Relaxed structures from a DFT study of these cases:
- (benzene)(1,3-cyclohexadiene)ruthenium adsorbed on a full inhibitor layer of butanethiol (bound by BuSH → C4H9S* + ½ H2; 5.7 per nm²) on bare Ru(0001)
- the reaction [C4H9S]* + Ru(C6H6)(chd) → [C4H9S]Ru(C6H6)* + chd (Ru(C6H6)(chd) = (benzene)(1,3-cyclohexadiene)ruthenium) at a full inhibitor layer of butanethiol (bound by BuSH → C4H9S* + ½ H2; 5.7 per nm²) on bare Ru(0001)
- the reaction Ru(C6H6)(chd) → C12H13Ru* + H* (by C-H scission; Ru(C6H6)(chd) = (benzene)(1,3-cyclohexadiene)ruthenium) at a full inhibitor layer of butanethiol (bound by BuSH → C4H9S* + ½ H2; 5.7 per nm²) on bare Ru(0001)
- the reaction Ru(C6H6)(chd) → Ru(chd)* + C6H6* (Ru(C6H6)(chd) = (benzene)(1,3-cyclohexadiene)ruthenium) at a full inhibitor layer of butanethiol (bound by BuSH → C4H9S* + ½ H2; 5.7 per nm²) on bare Ru(0001)
- (benzene)(1,3-cyclohexadiene)ruthenium adsorbed on a full inhibitor layer of butanethiol (bound by BuSH → C4H9S* + ½ H2; 5.7 per nm²), less one molecule per cell, on bare Ru(0001)
- the reaction Ru(C6H6)(chd) → C12H13Ru* + H* (by C-H scission; Ru(C6H6)(chd) = (benzene)(1,3-cyclohexadiene)ruthenium) at a full inhibitor layer of butanethiol (bound by BuSH → C4H9S* + ½ H2; 5.7 per nm²), less one molecule per cell, on bare Ru(0001)
- the reaction Ru(C6H6)(chd) → Ru(chd)* + C6H6* (Ru(C6H6)(chd) = (benzene)(1,3-cyclohexadiene)ruthenium) at a full inhibitor layer of butanethiol (bound by BuSH → C4H9S* + ½ H2; 5.7 per nm²), less one molecule per cell, on bare Ru(0001)
- the reaction [C4H9S]* + Ru(C6H6)(chd) → [C4H9S]Ru(C6H6)* + chd (Ru(C6H6)(chd) = (benzene)(1,3-cyclohexadiene)ruthenium) at a full inhibitor layer of butanethiol (bound by BuSH → C4H9S* + ½ H2; 5.7 per nm²), less one molecule per cell, on bare Ru(0001)

They can include metastable forms and reference structures, such as a clean host or a free molecule. Learned potentials proposed many of the starting structures, and made any amorphous part.

A slab (C44H86Ru101S8), relaxed in r2SCAN+rVV10 with the first 50 atoms held:
239
Lattice="13.485 0 0 -6.7425 11.6784 0 0 0 30" pbc="T T F"
Ru 0 1.557 6
Ru 2.697 1.557 6
Ru 5.394 1.557 6
Ru 8.091 1.557 6
Ru 10.788 1.557 6
Ru -1.349 3.893 6
Ru 1.348 3.893 6
Ru 4.045 3.893 6
Ru 6.742 3.893 6
Ru 9.439 3.893 6
Ru -2.697 6.229 6
Ru 0 6.229 6
Ru 2.697 6.229 6
Ru 5.394 6.229 6
Ru 8.091 6.229 6
Ru -4.046 8.564 6
Ru -1.349 8.564 6
Ru 1.348 8.564 6
Ru 4.045 8.564 6
Ru 6.742 8.564 6
Ru -5.394 10.9 6
Ru -2.697 10.9 6
Ru 0 10.9 6
Ru 2.697 10.9 6
Ru 5.394 10.9 6
Ru 1.348 0.779 8.126
Ru 4.045 0.779 8.126
Ru 6.742 0.779 8.126
Ru 9.439 0.779 8.126
Ru 12.136 0.779 8.126
Ru 0 3.114 8.126
Ru 2.697 3.114 8.126
Ru 5.394 3.114 8.126
Ru 8.091 3.114 8.126
Ru 10.788 3.114 8.126
Ru -1.349 5.45 8.126
Ru 1.348 5.45 8.126
Ru 4.045 5.45 8.126
Ru 6.742 5.45 8.126
Ru 9.439 5.45 8.126
Ru -2.697 7.786 8.126
Ru 0 7.786 8.126
Ru 2.697 7.786 8.126
Ru 5.394 7.786 8.126
Ru 8.091 7.786 8.126
Ru -4.046 10.121 8.126
Ru -1.349 10.121 8.126
Ru 1.348 10.121 8.126
Ru 4.045 10.121 8.126
Ru 6.742 10.121 8.126
Ru 5.385 1.557 10.239
Ru 8.091 1.553 10.248
Ru 10.788 1.559 10.232
Ru -1.358 3.889 10.241
Ru 6.739 3.898 10.247
Ru -2.705 6.241 10.225
Ru -0.005 6.226 10.231
Ru 5.401 6.234 10.247
Ru 8.091 6.229 10.247
Ru -4.045 8.572 10.232
Ru -1.351 8.556 10.25
Ru 4.053 8.563 10.234
Ru 2.703 10.906 10.231
Ru 0.008 1.544 10.256
Ru 2.683 1.561 10.26
Ru 1.36 3.885 10.252
Ru 4.042 3.891 10.257
Ru 9.444 3.893 10.254
Ru 2.699 6.231 10.265
Ru 1.357 8.557 10.255
Ru 6.741 8.565 10.256
Ru -5.386 10.907 10.263
Ru -2.707 10.901 10.252
Ru 0.004 10.908 10.25
Ru 5.395 10.902 10.262
Ru 12.184 0.747 12.348
Ru 1.348 0.776 12.31
Ru 4.024 0.77 12.323
Ru 6.78 0.781 12.319
Ru 9.454 0.764 12.308
Ru 0.012 3.113 12.311
Ru 5.409 3.102 12.317
Ru 10.789 3.102 12.322
Ru 8.086 3.157 12.314
Ru -1.353 5.447 12.288
Ru 4.045 5.422 12.323
Ru 9.424 5.425 12.322
Ru 1.324 5.471 12.306
Ru 6.742 5.468 12.28
Ru -2.692 7.758 12.314
Ru 0.006 7.797 12.323
Ru 2.701 7.771 12.331
Ru 5.436 7.766 12.344
Ru 8.074 7.778 12.318
Ru -1.338 10.117 12.306
Ru 1.342 10.134 12.316
Ru 4.048 10.119 12.311
Ru 6.755 10.157 12.292
Ru 2.7 3.142 12.366
Ru -4.054 10.165 12.351
S 5.359 1.511 14.036
S -0.152 4.629 14.044
S -4.054 8.546 14
S 4.081 8.583 14.02
S 0.022 9.327 14.049
S 10.755 1.539 14.061
S 3.573 4.303 14.315
S 8.651 4.367 14.284
H 7.305 6.28 14.977
H 6.425 4.761 15.21
H 2.252 6.164 15.172
C 7.395 5.25 15.336
H 5.469 10.686 15.316
H 8.811 1.407 15.419
H -1.926 4.121 15.512
C 2.581 5.207 15.585
C 9.86 1.218 15.658
H 3.71 1.955 15.669
C -0.935 4.536 15.699
H -1.626 6.551 15.746
H 9.996 0.147 15.828
C 4.692 1.483 15.755
H 1.7 4.595 15.786
C -4.28 8.427 15.823
C 4.243 8.999 15.812
C 0.197 9.189 15.875
H 6.358 9.296 15.9
H 4.548 0.427 15.993
H 8.145 8.207 15.959
H 1.036 8.507 16.039
H -3.704 7.554 16.142
H 3.304 9.499 16.073
C 5.448 9.885 16.066
H -4.322 10.558 16.062
H -0.38 11.219 16.112
H -0.718 8.705 16.223
H 1.342 10.972 16.161
H -0.348 3.82 16.283
H 4.3 8.049 16.347
C -0.997 5.895 16.359
H 0.002 6.344 16.366
H 5.619 3.259 16.494
H -2.798 9.819 16.526
C 0.392 10.554 16.503
H 10.181 3.113 16.576
H 4.342 5.885 16.606
C -3.887 9.686 16.566
H 6.605 1.817 16.682
C 10.329 2.058 16.824
C 5.578 2.196 16.753
C 7.893 5.197 16.773
C 3.399 5.382 16.85
H 8.937 5.532 16.794
H 11.402 1.911 16.989
H 7.902 4.156 17.119
H 3.675 4.399 17.252
H 6.984 7.065 17.321
H 2.491 7.199 17.522
C 5.455 10.495 17.469
H 4.63 11.211 17.546
H 6.371 11.085 17.585
C 7.077 6.053 17.734
H -2.54 5.395 17.776
H 6.059 5.661 17.793
C -1.523 5.804 17.788
H 8.478 1.78 17.861
C 2.644 6.184 17.906
H -2.088 7.891 17.938
H 1.639 5.763 18.039
H -5.461 9.578 18.011
C -4.368 9.622 18.014
C 0.339 10.544 18.031
C 9.547 1.747 18.098
H -0.338 2.403 18.123
C 5.055 2.019 18.176
H 3.996 2.298 18.205
H 2.447 10.163 18.33
H 2.524 0.07 18.413
H 9.749 0.72 18.424
H 5.085 0.958 18.436
H -0.917 5.082 18.352
H -0.62 10.125 18.359
H 0.356 11.582 18.379
C -1.509 7.151 18.496
H -4.033 8.686 18.473
H 1.447 8.719 18.459
H 6.126 8.723 18.54
H 1.804 3.576 18.583
H -0.488 7.532 18.584
H 4.383 8.958 18.576
C 5.341 9.481 18.601
C 1.485 9.785 18.685
H 9.593 3.744 18.925
C -3.901 10.799 18.852
H -2.811 10.815 18.925
C 0.239 2.146 19.003
H 5.715 3.899 19.032
C 7.69 6.118 19.126
H 8.716 6.495 19.083
H 4.373 6.622 19.144
H 6.898 2.602 19.164
C 9.851 2.725 19.225
C 5.829 2.827 19.206
C 1.457 2.808 19.264
C 3.356 6.236 19.251
H 10.911 2.719 19.488
H -1.926 7.09 19.504
H 7.724 5.129 19.587
H 5.425 9.963 19.578
H 3.424 5.239 19.694
H 12.255 0.744 19.774
H 7.122 6.775 19.79
H 1.466 9.89 19.772
C -0.271 1.219 19.944
H -4.303 10.754 19.865
H 2.827 6.876 19.961
H 9.282 2.49 20.128
H 5.491 2.615 20.223
H 0.365 5.808 20.256
C 2.23 2.486 20.418
H -1.962 4.85 20.429
H 3.166 2.993 20.609
C 0.485 0.898 21.099
Ru 0.196 3.096 21.054
C -1.21 4.693 21.195
C 0.106 5.256 21.158
C 1.738 1.526 21.325
H 0.091 0.203 21.829
H 2.288 1.311 22.232
H 1.819 5.92 22.25
H 11.153 3.199 22.35
C -1.417 3.775 22.263
C 0.749 5.78 22.426
H 0.344 6.772 22.666
C -0.269 3.596 23.1
C 0.517 4.799 23.583
H -0.314 2.767 23.804
H 1.47 4.46 23.996
H -0.019 5.286 24.408

A slab (C44H86Ru101S8), relaxed in r2SCAN+rVV10 with the first 50 atoms held:
239
Lattice="13.485 0 0 -6.7425 11.6784 0 0 0 30" pbc="T T F"
Ru 0 1.557 6
Ru 2.697 1.557 6
Ru 5.394 1.557 6
Ru 8.091 1.557 6
Ru 10.788 1.557 6
Ru -1.349 3.893 6
Ru 1.348 3.893 6
Ru 4.045 3.893 6
Ru 6.742 3.893 6
Ru 9.439 3.893 6
Ru -2.697 6.229 6
Ru 0 6.229 6
Ru 2.697 6.229 6
Ru 5.394 6.229 6
Ru 8.091 6.229 6
Ru -4.046 8.564 6
Ru -1.349 8.564 6
Ru 1.348 8.564 6
Ru 4.045 8.564 6
Ru 6.742 8.564 6
Ru -5.394 10.9 6
Ru -2.697 10.9 6
Ru 0 10.9 6
Ru 2.697 10.9 6
Ru 5.394 10.9 6
Ru 1.348 0.779 8.126
Ru 4.045 0.779 8.126
Ru 6.742 0.779 8.126
Ru 9.439 0.779 8.126
Ru 12.136 0.779 8.126
Ru 0 3.114 8.126
Ru 2.697 3.114 8.126
Ru 5.394 3.114 8.126
Ru 8.091 3.114 8.126
Ru 10.788 3.114 8.126
Ru -1.349 5.45 8.126
Ru 1.348 5.45 8.126
Ru 4.045 5.45 8.126
Ru 6.742 5.45 8.126
Ru 9.439 5.45 8.126
Ru -2.697 7.786 8.126
Ru 0 7.786 8.126
Ru 2.697 7.786 8.126
Ru 5.394 7.786 8.126
Ru 8.091 7.786 8.126
Ru -4.046 10.121 8.126
Ru -1.349 10.121 8.126
Ru 1.348 10.121 8.126
Ru 4.045 10.121 8.126
Ru 6.742 10.121 8.126
Ru 5.386 1.558 10.233
Ru 8.094 1.554 10.242
Ru 10.788 1.556 10.233
Ru -1.36 3.889 10.246
Ru 6.739 3.899 10.246
Ru -2.702 6.24 10.218
Ru -0.006 6.226 10.235
Ru 5.402 6.232 10.243
Ru -4.043 8.572 10.234
Ru 4.053 8.562 10.234
Ru 0.007 10.904 10.246
Ru 2.7 10.901 10.231
Ru 0.008 1.545 10.258
Ru 2.681 1.561 10.261
Ru 1.358 3.886 10.255
Ru 4.04 3.891 10.256
Ru 9.444 3.891 10.256
Ru 2.7 6.232 10.267
Ru 8.096 6.232 10.257
Ru -1.354 8.553 10.255
Ru 1.354 8.556 10.259
Ru 6.744 8.565 10.26
Ru -5.389 10.911 10.253
Ru -2.707 10.902 10.252
Ru 5.391 10.899 10.267
Ru 1.351 0.772 12.31
Ru 4.019 0.768 12.324
Ru 6.792 0.772 12.308
Ru 9.445 0.753 12.307
Ru 0.011 3.115 12.317
Ru 5.412 3.104 12.312
Ru 10.787 3.096 12.326
Ru 8.082 3.159 12.316
Ru 4.048 5.417 12.325
Ru 9.434 5.425 12.316
Ru -1.358 5.453 12.292
Ru 1.324 5.47 12.311
Ru 6.742 5.466 12.281
Ru -2.698 7.765 12.312
Ru 0.02 7.801 12.331
Ru 2.701 7.769 12.331
Ru 5.435 7.761 12.333
Ru 8.069 7.782 12.329
Ru -1.341 10.14 12.297
Ru 1.304 10.12 12.305
Ru 4.045 10.117 12.321
Ru -4.053 10.16 12.34
Ru 6.755 10.157 12.29
Ru 12.182 0.744 12.351
Ru 2.698 3.139 12.369
S 5.409 1.493 13.999
S -0.145 4.65 14.048
S -3.997 8.596 14.025
S 4.115 8.558 14.017
S 10.747 1.501 14.059
S -0.008 9.28 14.134
S 3.612 4.262 14.317
S 8.668 4.389 14.277
H 7.475 6.404 14.949
H 2.409 6.18 15.208
H 5.755 10.412 15.235
H 6.517 4.952 15.302
C 7.52 5.386 15.349
H 1.953 10.024 15.304
H 8.849 1.201 15.47
H -3.726 11.048 15.495
H -1.869 4.157 15.583
C 2.665 5.193 15.603
C 1.099 9.429 15.623
C 9.917 1.094 15.676
C -0.876 4.585 15.729
H 10.141 0.035 15.839
C 4.957 1.395 15.774
H 3.91 1.711 15.805
H 1.741 4.643 15.78
H -1.621 6.588 15.833
H 1.43 8.404 15.814
C 4.505 8.758 15.808
H -2.485 8.903 15.817
C -3.579 8.95 15.793
H 6.621 9.052 15.925
H 5.012 0.332 16.019
C 5.712 9.653 16.028
H 4.651 7.75 16.2
H -5.175 10.344 16.159
C -4.084 10.314 16.225
H -0.262 3.88 16.3
H 0.053 6.426 16.339
H 3.607 9.181 16.262
H 5.738 3.289 16.369
C -0.931 5.945 16.393
H -3.987 8.122 16.378
H 6.876 1.965 16.57
H 10.12 3.013 16.576
H 0.188 11.089 16.632
C 5.821 2.243 16.679
H 9.175 5.602 16.688
H 4.468 5.703 16.666
C 10.368 1.976 16.82
C 8.103 5.368 16.754
C 0.415 10.034 16.829
H 11.458 1.923 16.921
C 3.48 5.279 16.882
H -0.542 9.531 17.011
H 8.038 4.353 17.166
H 3.67 4.269 17.264
H 7.543 7.368 17.286
C 5.662 10.352 17.387
H 4.853 11.091 17.366
H 6.583 10.928 17.522
H 2.691 7.147 17.572
C -3.631 10.699 17.635
H 6.363 6.163 17.748
C 7.441 6.358 17.702
H -2.537 10.641 17.689
H 2.855 0.072 17.807
H -2.357 5.366 17.902
C -1.358 5.816 17.853
C 2.777 6.12 17.944
H 2.264 10.386 17.876
H 8.621 1.507 17.978
H -0.206 2.399 17.968
C 9.701 1.601 18.141
C 5.371 2.094 18.13
H 1.747 5.761 18.07
H -1.997 7.874 18.091
C 1.293 9.917 18.074
H 4.291 2.27 18.178
H 1.502 8.858 18.261
H 1.995 3.448 18.447
H -0.688 5.109 18.36
H 10.04 0.609 18.462
H 5.509 1.056 18.45
H 4.474 8.922 18.518
C -1.346 7.149 18.586
H -0.336 7.57 18.602
H 6.21 8.634 18.601
H -4.004 8.792 18.626
C 5.448 9.415 18.57
C -4.236 9.851 18.747
C 0.378 2.062 18.814
H 5.898 4.082 18.802
H -5.323 9.952 18.769
H 9.593 3.606 18.954
C 1.631 2.651 19.084
H 7.17 2.887 19.051
C 6.089 3.041 19.078
C 8.039 6.309 19.102
H 9.12 6.478 19.068
C 9.973 2.621 19.239
H 4.527 6.436 19.19
H 0.536 11.617 19.188
C 3.488 6.112 19.291
C 0.664 10.539 19.312
H 11.044 2.725 19.428
H 12.346 0.69 19.539
H 5.491 9.955 19.52
H -0.321 10.106 19.508
H 7.874 5.333 19.564
H -1.678 7.049 19.622
C -0.152 1.102 19.709
H 3.489 5.11 19.728
H -3.86 10.16 19.725
H 7.607 7.067 19.758
H 2.999 6.779 20.005
H 5.765 2.905 20.113
C 2.417 2.218 20.194
H 9.495 2.337 20.18
H 1.283 10.379 20.197
H 0.635 5.626 20.263
H 3.379 2.669 20.395
H -1.705 4.713 20.477
C 0.619 0.665 20.815
Ru 0.429 2.875 20.919
C 1.905 1.219 21.046
C 0.4 5.029 21.142
C -0.928 4.495 21.202
H -6.53 11.619 21.509
H 2.468 0.918 21.92
C -1.117 3.527 22.228
H 2.168 5.597 22.2
H 11.443 2.968 22.322
C 1.104 5.467 22.411
H 0.729 6.451 22.724
C 0.059 3.273 23.006
C 0.899 4.426 23.519
H 0.017 2.41 23.667
H 1.86 4.039 23.864
H 0.416 4.876 24.396

A slab (C32H72Ru100S8), relaxed in r2SCAN+rVV10 with the first 50 atoms held:
212
Lattice="13.485 0 0 -6.7425 11.6784 0 0 0 27.5" pbc="T T F"
Ru 0 1.557 6
Ru 2.697 1.557 6
Ru 5.394 1.557 6
Ru 8.091 1.557 6
Ru 10.788 1.557 6
Ru -1.349 3.893 6
Ru 1.348 3.893 6
Ru 4.045 3.893 6
Ru 6.742 3.893 6
Ru 9.439 3.893 6
Ru -2.697 6.229 6
Ru 0 6.229 6
Ru 2.697 6.229 6
Ru 5.394 6.229 6
Ru 8.091 6.229 6
Ru -4.046 8.564 6
Ru -1.349 8.564 6
Ru 1.348 8.564 6
Ru 4.045 8.564 6
Ru 6.742 8.564 6
Ru -5.394 10.9 6
Ru -2.697 10.9 6
Ru 0 10.9 6
Ru 2.697 10.9 6
Ru 5.394 10.9 6
Ru 1.348 0.779 8.126
Ru 4.045 0.779 8.126
Ru 6.742 0.779 8.126
Ru 9.439 0.779 8.126
Ru 12.136 0.779 8.126
Ru 0 3.114 8.126
Ru 2.697 3.114 8.126
Ru 5.394 3.114 8.126
Ru 8.091 3.114 8.126
Ru 10.788 3.114 8.126
Ru -1.349 5.45 8.126
Ru 1.348 5.45 8.126
Ru 4.045 5.45 8.126
Ru 6.742 5.45 8.126
Ru 9.439 5.45 8.126
Ru -2.697 7.786 8.126
Ru 0 7.786 8.126
Ru 2.697 7.786 8.126
Ru 5.394 7.786 8.126
Ru 8.091 7.786 8.126
Ru -4.046 10.121 8.126
Ru -1.349 10.121 8.126
Ru 1.348 10.121 8.126
Ru 4.045 10.121 8.126
Ru 6.742 10.121 8.126
Ru 5.386 1.558 10.234
Ru 8.094 1.554 10.243
Ru 10.788 1.557 10.233
Ru -1.359 3.89 10.246
Ru 6.739 3.899 10.247
Ru -2.702 6.239 10.217
Ru -0.006 6.226 10.234
Ru 5.402 6.232 10.242
Ru -4.042 8.573 10.233
Ru 4.053 8.563 10.234
Ru 0.008 10.905 10.247
Ru 2.7 10.901 10.231
Ru 0.008 1.546 10.258
Ru 2.681 1.561 10.262
Ru 1.358 3.885 10.255
Ru 4.04 3.89 10.256
Ru 9.444 3.892 10.256
Ru 2.699 6.232 10.266
Ru 8.096 6.232 10.257
Ru -1.354 8.554 10.254
Ru 1.354 8.558 10.259
Ru 6.745 8.566 10.26
Ru -5.388 10.911 10.253
Ru -2.707 10.903 10.252
Ru 5.392 10.9 10.267
Ru 1.352 0.771 12.311
Ru 4.022 0.768 12.325
Ru 6.79 0.773 12.31
Ru 9.445 0.753 12.308
Ru 0.011 3.117 12.319
Ru 5.412 3.105 12.314
Ru 10.787 3.097 12.326
Ru 8.082 3.159 12.316
Ru 4.048 5.417 12.324
Ru 9.433 5.424 12.317
Ru -1.357 5.454 12.292
Ru 1.324 5.471 12.31
Ru 6.743 5.466 12.28
Ru -2.696 7.763 12.31
Ru 0.022 7.8 12.33
Ru 2.701 7.77 12.332
Ru 5.435 7.761 12.333
Ru 8.068 7.782 12.328
Ru -1.34 10.14 12.296
Ru 1.304 10.121 12.306
Ru 4.045 10.117 12.321
Ru -4.053 10.161 12.34
Ru 6.755 10.157 12.29
Ru 12.183 0.745 12.351
Ru 2.698 3.14 12.37
S 5.407 1.497 14.007
S -3.995 8.59 14.018
S 4.115 8.558 14.017
S 10.747 1.504 14.055
S -0.148 4.65 14.051
S -0.018 9.275 14.134
S 3.608 4.271 14.318
S 8.663 4.388 14.277
H 7.462 6.4 14.944
H 2.441 6.206 15.217
H 5.753 10.401 15.239
H 6.51 4.945 15.3
C 7.511 5.383 15.346
H 1.951 10.041 15.286
H 8.876 1.233 15.502
H -3.724 11.033 15.486
H -1.893 4.187 15.569
C 2.663 5.208 15.603
C 1.101 9.444 15.613
C 9.946 1.112 15.689
C -0.891 4.591 15.729
H 10.158 0.051 15.848
C 4.937 1.404 15.78
H 3.892 1.725 15.799
H 1.722 4.681 15.758
H -1.596 6.608 15.83
H 1.436 8.422 15.81
C 4.501 8.75 15.812
C -3.58 8.935 15.787
H -2.487 8.887 15.812
H 6.616 9.049 15.945
H 4.986 0.341 16.025
C 5.705 9.649 16.038
H 4.647 7.74 16.2
H -5.174 10.331 16.151
C -4.083 10.3 16.216
H -0.303 3.868 16.304
H 3.6 9.17 16.264
H 5.721 3.294 16.388
C -0.927 5.95 16.397
H 0.067 6.412 16.359
H -3.991 8.107 16.37
H 6.85 1.963 16.599
H 10.182 3.028 16.585
H 0.182 11.105 16.609
C 5.794 2.247 16.698
H 4.464 5.65 16.696
H 9.164 5.613 16.685
C 10.427 1.988 16.825
C 8.094 5.373 16.751
C 0.416 10.054 16.816
H 11.517 1.927 16.915
C 3.462 5.25 16.893
H -0.536 9.546 17.004
H 8.035 4.359 17.167
H 3.612 4.23 17.263
H 7.527 7.373 17.281
C 5.642 10.362 17.39
H 4.828 11.094 17.356
H 6.559 10.945 17.523
H 2.677 7.117 17.601
C -3.631 10.683 17.626
H 6.348 6.165 17.738
C 7.425 6.363 17.696
H -2.537 10.62 17.683
H 2.863 0.058 17.794
H -2.388 5.401 17.881
C -1.38 5.829 17.85
H 2.266 10.428 17.854
H 8.686 1.563 18.01
C 2.774 6.088 17.966
C 5.338 2.1 18.148
H 1.751 5.72 18.11
H -1.985 7.898 18.082
C 1.298 9.956 18.059
C 9.772 1.619 18.153
H 4.263 2.305 18.204
H 1.514 8.9 18.258
H -0.733 5.112 18.37
H 10.087 0.616 18.46
H 5.456 1.058 18.462
H 4.455 8.94 18.53
C -1.355 7.161 18.585
H -0.339 7.565 18.617
H 6.19 8.661 18.63
H -4.006 8.777 18.614
C 5.426 9.439 18.584
C -4.244 9.835 18.734
H -5.332 9.926 18.74
H 5.923 4.071 18.818
H 9.733 3.615 18.996
H 7.158 2.84 19.074
C 6.082 3.027 19.098
C 8.018 6.314 19.098
H 9.098 6.485 19.069
H 0.529 11.664 19.149
H 4.539 6.444 19.179
C 10.095 2.617 19.257
C 3.516 6.077 19.296
C 0.667 10.59 19.289
H 11.174 2.69 19.412
H 5.456 9.995 19.524
H -0.314 10.152 19.494
H 7.853 5.337 19.558
H -1.709 7.065 19.614
H 3.572 5.064 19.701
H -3.879 10.142 19.716
H 7.581 7.07 19.754
H 3.024 6.708 20.038
H 5.745 2.902 20.129
H 9.637 2.331 20.206
H 1.288 10.449 20.176

A slab (C32H72Ru100S8), relaxed in r2SCAN+rVV10 with the first 50 atoms held:
212
Lattice="13.485 0 0 -6.7425 11.6784 0 0 0 27.5" pbc="T T F"
Ru 0 1.557 6
Ru 2.697 1.557 6
Ru 5.394 1.557 6
Ru 8.091 1.557 6
Ru 10.788 1.557 6
Ru -1.349 3.893 6
Ru 1.348 3.893 6
Ru 4.045 3.893 6
Ru 6.742 3.893 6
Ru 9.439 3.893 6
Ru -2.697 6.229 6
Ru 0 6.229 6
Ru 2.697 6.229 6
Ru 5.394 6.229 6
Ru 8.091 6.229 6
Ru -4.046 8.564 6
Ru -1.349 8.564 6
Ru 1.348 8.564 6
Ru 4.045 8.564 6
Ru 6.742 8.564 6
Ru -5.394 10.9 6
Ru -2.697 10.9 6
Ru 0 10.9 6
Ru 2.697 10.9 6
Ru 5.394 10.9 6
Ru 1.348 0.779 8.126
Ru 4.045 0.779 8.126
Ru 6.742 0.779 8.126
Ru 9.439 0.779 8.126
Ru 12.136 0.779 8.126
Ru 0 3.114 8.126
Ru 2.697 3.114 8.126
Ru 5.394 3.114 8.126
Ru 8.091 3.114 8.126
Ru 10.788 3.114 8.126
Ru -1.349 5.45 8.126
Ru 1.348 5.45 8.126
Ru 4.045 5.45 8.126
Ru 6.742 5.45 8.126
Ru 9.439 5.45 8.126
Ru -2.697 7.786 8.126
Ru 0 7.786 8.126
Ru 2.697 7.786 8.126
Ru 5.394 7.786 8.126
Ru 8.091 7.786 8.126
Ru -4.046 10.121 8.126
Ru -1.349 10.121 8.126
Ru 1.348 10.121 8.126
Ru 4.045 10.121 8.126
Ru 6.742 10.121 8.126
Ru 2.689 1.548 10.24
Ru 5.388 1.55 10.238
Ru 8.099 1.557 10.242
Ru 10.783 1.565 10.221
Ru 0.001 6.235 10.222
Ru 5.397 6.231 10.243
Ru 8.083 6.226 10.248
Ru -4.046 8.569 10.232
Ru 4.051 8.567 10.234
Ru 6.742 8.563 10.243
Ru 0.006 10.903 10.246
Ru 2.7 10.909 10.241
Ru 5.402 10.901 10.241
Ru 0 1.565 10.267
Ru -1.365 3.888 10.256
Ru 1.347 3.897 10.254
Ru 4.054 3.882 10.254
Ru 6.738 3.895 10.259
Ru 9.473 3.871 10.287
Ru -2.699 6.227 10.258
Ru 2.696 6.23 10.252
Ru -1.349 8.557 10.252
Ru 1.352 8.559 10.258
Ru -5.391 10.907 10.253
Ru -2.702 10.904 10.266
Ru 9.392 0.746 12.31
Ru 12.192 0.729 12.324
Ru 1.346 0.766 12.301
Ru 4.004 0.771 12.333
Ru 6.75 0.78 12.306
Ru 0.033 3.087 12.316
Ru 2.653 3.113 12.326
Ru 5.397 3.103 12.322
Ru 8.07 3.14 12.32
Ru 4.064 5.437 12.308
Ru 6.771 5.443 12.315
Ru -1.32 5.49 12.301
Ru 1.38 5.457 12.308
Ru 9.429 5.46 12.309
Ru -2.687 7.769 12.325
Ru -0.005 7.811 12.309
Ru 2.693 7.779 12.32
Ru 5.434 7.775 12.326
Ru 8.077 7.798 12.308
Ru -1.349 10.098 12.302
Ru 1.342 10.115 12.317
Ru 4.058 10.109 12.303
Ru -4.064 10.152 12.347
Ru 6.751 10.164 12.283
Ru 10.825 3.147 12.571
S 10.77 1.319 13.989
S 5.399 1.466 14.032
S -4.081 8.547 14.02
S 4.092 8.58 14.024
S 2.671 4.652 14.06
S 0.068 9.364 14.145
S -1.375 4.25 14.194
S 7.979 4.605 14.153
H 1.418 7.735 15.24
H 12.954 0.102 15.361
H 6.169 3.77 15.47
H 6.211 5.533 15.497
H -2.644 5.834 15.489
C 0.479 8.207 15.543
H -0.261 1.8 15.611
C 6.82 4.637 15.611
H -0.303 7.443 15.553
H 7.543 0.179 15.723
H 10.273 4.182 15.742
H 1.027 4.26 15.7
C -2.32 4.811 15.699
H 5.018 9.933 15.744
C 5.564 0.989 15.813
C 11.17 1.199 15.791
C 2.042 4.656 15.783
H 6.068 7.628 15.783
C -4.519 8.397 15.802
C 4.453 8.999 15.793
H 5.098 0.003 15.883
H 8.637 7.361 15.93
H 8.104 9.056 15.935
C 12.65 0.947 15.992
H 7.504 1.905 15.986
H 10.558 0.367 16.148
H 1.985 5.705 16.087
C 7.012 0.968 16.268
H 10.819 2.117 16.267
H 2.988 2.819 16.329
H 3.486 9.191 16.267
H 4.968 1.71 16.38
C 5.258 7.905 16.466
H -2.528 8.08 16.529
H -3.027 9.764 16.518
H 4.634 7.011 16.59
C 2.893 3.836 16.729
C -3.377 8.746 16.731
H 3.906 4.252 16.773
H 1.301 9.773 16.754
C 7.558 4.604 16.932
H -0.643 5.407 16.907
C 0.599 8.937 16.863
H -1.035 3.704 17.019
H 8.241 3.746 16.955
C -1.483 4.704 16.957
H 8.189 5.496 17.034
H -5.497 11.108 16.998
H -0.367 9.38 17.129
H 1.63 1.129 17.209
C 13.012 0.668 17.447
C 1.003 0.318 17.587
H 2.048 7.592 17.708
H 6.467 9.227 17.651
C 7.113 0.756 17.778
C 5.844 8.339 17.809
H 5.65 11.525 17.828
H 2.378 11.607 17.833
H 9.063 1.676 18.038
H 5.981 3.62 17.998
C 1.074 8.015 17.983
H -0.12 11.492 18.047
H -0.714 1.54 18.069
H 1.275 3.355 18.06
C 2.276 3.796 18.126
C 6.601 4.514 18.116
H 5.909 5.365 18.093
H -2.756 5.963 18.148
H 0.387 7.164 18.063
C -2.301 4.969 18.218
H 6.523 7.558 18.169
C -3.79 8.628 18.197
C 8.549 0.744 18.286
H 6.552 1.543 18.293
H 10.35 4.259 18.26
H -4.23 7.638 18.369
H -4.585 9.35 18.407
H 2.128 4.822 18.485
H 1.282 0.13 18.626
H 4.133 9.45 18.559
H 3.331 2.009 18.761
C 4.796 8.639 18.871
H -1.839 8.103 18.975
H -2.18 9.834 19
C 3.122 3.018 19.126
H 4.171 7.762 19.064
C -2.623 8.845 19.148
H 4.08 3.513 19.296
C 1.181 8.721 19.328
H 1.873 9.564 19.273
H 8.59 0.616 19.37
H 8.007 3.614 19.498
C 7.33 4.471 19.452
C -1.472 4.863 19.49
H -0.643 5.576 19.483
H -1.042 3.863 19.593
H 7.931 5.373 19.597
H 0.212 9.112 19.645
H 5.256 8.937 19.815
H 2.618 2.925 20.09
H 1.543 8.047 20.108
H -2.931 8.769 20.193
H 6.635 4.394 20.29
H -2.074 5.061 20.379
